Relaxed surfaces of Zr3GaC (Cmcm)

Miller indices refer to the conventional cell with roughly a = 3.4 Å, b = 11.6 Å, c = 9.1 Å. A slab's termination, or an adsorbate's site, needn't be the most stable one. Unless it was free, the lattice is the bulk crystal's, which may come from another functional.

A (001) slab (2 C, 2 Ga and 6 Zr atoms), relaxed in RPBE with the first 5 atoms held:
10
Lattice="3.4384 0 0 1.7192 5.8236 0 0 0 22.2506" pbc="T T F"
Zr 3.438 4.321 6.315
C 1.719 5.76 6.606
Zr 1.719 1.418 7.139
Ga 3.438 2.943 8.949
Zr 1.719 5.257 8.949
Zr 1.719 1.488 10.785
C 3.438 0.012 11.194
Zr 3.438 4.323 11.673
Zr 3.438 0.515 13.364
Ga 1.719 2.866 13.538

A (001) slab with CO added as an adsorbate (5 C, 4 Ga, 1 O and 12 Zr atoms), relaxed in RPBE with the first 10 atoms held:
22
Lattice="1.7192 5.8236 0 -6.8767 0 0 0 0 22.2506" pbc="T T F"
Ga -5.158 2.875 6.213
Ga -1.719 2.875 6.213
Zr -3.438 0.514 6.366
Zr 0 0.514 6.366
Zr -3.438 4.338 8.103
Zr 0 4.338 8.103
C -3.438 0 8.526
C 0 0 8.526
Zr -5.158 1.486 8.949
Zr -1.719 1.486 8.949
Zr -5.155 5.277 10.73
Ga -3.464 2.927 10.823
Ga 0.032 2.931 10.819
Zr -1.724 5.232 10.782
Zr -1.709 1.434 12.621
Zr -5.116 1.458 12.766
C 1.689 5.774 13
C -1.666 5.821 13.063
Zr -3.604 4.293 13.507
Zr 0.064 4.323 13.46
C -5.083 3.106 14.371
O 0.645 2.428 14.569

A (001) slab with CO added as an adsorbate (5 C, 4 Ga, 1 O and 12 Zr atoms), relaxed in RPBE with the first 10 atoms held:
22
Lattice="1.7192 5.8236 0 -6.8767 0 0 0 0 22.2506" pbc="T T F"
Zr -3.438 4.321 6.315
Zr 0 4.321 6.315
C -5.158 5.76 6.606
C -1.719 5.76 6.606
Zr -5.158 1.418 7.139
Zr -1.719 1.418 7.139
Ga -3.438 2.943 8.949
Ga 0 2.943 8.949
Zr -5.158 5.257 8.949
Zr -1.719 5.257 8.949
Zr -5.16 1.486 10.79
Zr -1.706 1.512 10.818
C -6.859 -0.001 11.222
C -3.456 0.03 11.224
Zr -0.016 4.355 11.544
Zr -3.416 4.283 11.79
Zr -3.494 0.509 13.423
Ga -5.409 2.851 13.392
Zr 0.043 0.365 13.451
Ga -1.553 2.763 13.496
C -3.372 4.719 13.862
O -3.36 5.502 14.927
